Relaxed structures: SrPb2SnTe4

In SrPb2SnTe4, a fraction x of the Sr atoms was replaced by Ca. Every composition used one cell of 16 atoms with 2 of these sites, and the atoms and the lattice relaxed.

SrPb2SnTe4 (P4/mmm), relaxed in HSE06 (VASP):
{"group": "P4/mmm", "cell": {"a": 4.613, "c": 13.088}, "sites": [["Pb", "2h", 0.5, 0.5, 0.2536], ["Sn", "1b", 0, 0, 0.5], ["Sr", "1a", 0, 0, 0], ["Te", "1c", 0.5, 0.5, 0], ["Te", "1d", 0.5, 0.5, 0.5], ["Te", "2g", 0, 0, 0.257]]}

SrPb2SnTe4 (P4/mmm), relaxed in PBEsol (VASP):
{"group": "P4/mmm", "cell": {"a": 4.561, "c": 12.94}, "sites": [["Pb", "2h", 0.5, 0.5, 0.2529], ["Sn", "1b", 0, 0, 0.5], ["Sr", "1a", 0, 0, 0], ["Te", "1c", 0.5, 0.5, 0], ["Te", "1d", 0.5, 0.5, 0.5], ["Te", "2g", 0, 0, 0.2568]]}

SrCaPb4Sn2Te8 (I4/mmm), relaxed in PBEsol (VASP):
{"group": "I4/mmm", "cell": {"a": 6.416, "c": 25.712}, "sites": [["Ca", "2a", 0, 0, 0], ["Pb", "8g", 0, 0.5, 0.1258], ["Sn", "4e", 0, 0, 0.2491], ["Sr", "2b", 0, 0, 0.5], ["Te", "4c", 0, 0.5, 0], ["Te", "4d", 0, 0.5, 0.25], ["Te", "4e", 0, 0, 0.1245], ["Te", "4e", 0, 0, 0.3707]]}

SrCaPb4Sn2Te8 (I4/mmm), relaxed in r2SCAN (VASP):
{"group": "I4/mmm", "cell": {"a": 6.506, "c": 26.073}, "sites": [["Ca", "2a", 0, 0, 0], ["Pb", "8g", 0, 0.5, 0.1261], ["Sn", "4e", 0, 0, 0.2496], ["Sr", "2b", 0, 0, 0.5], ["Te", "4c", 0, 0.5, 0], ["Te", "4d", 0, 0.5, 0.25], ["Te", "4e", 0, 0, 0.1243], ["Te", "4e", 0, 0, 0.3707]]}

CaPb2SnTe4 (P4/mmm), relaxed in HSE06 (VASP):
{"group": "P4/mmm", "cell": {"a": 4.56, "c": 12.921}, "sites": [["Ca", "1a", 0, 0, 0], ["Pb", "2h", 0.5, 0.5, 0.251], ["Sn", "1b", 0, 0, 0.5], ["Te", "1c", 0.5, 0.5, 0], ["Te", "1d", 0.5, 0.5, 0.5], ["Te", "2g", 0, 0, 0.2509]]}

CaPb2SnTe4 (P4/mmm), relaxed in PBEsol (VASP):
{"group": "P4/mmm", "cell": {"a": 4.51, "c": 12.777}, "sites": [["Ca", "1a", 0, 0, 0], ["Pb", "2h", 0.5, 0.5, 0.2507], ["Sn", "1b", 0, 0, 0.5], ["Te", "1c", 0.5, 0.5, 0], ["Te", "1d", 0.5, 0.5, 0.5], ["Te", "2g", 0, 0, 0.2509]]}
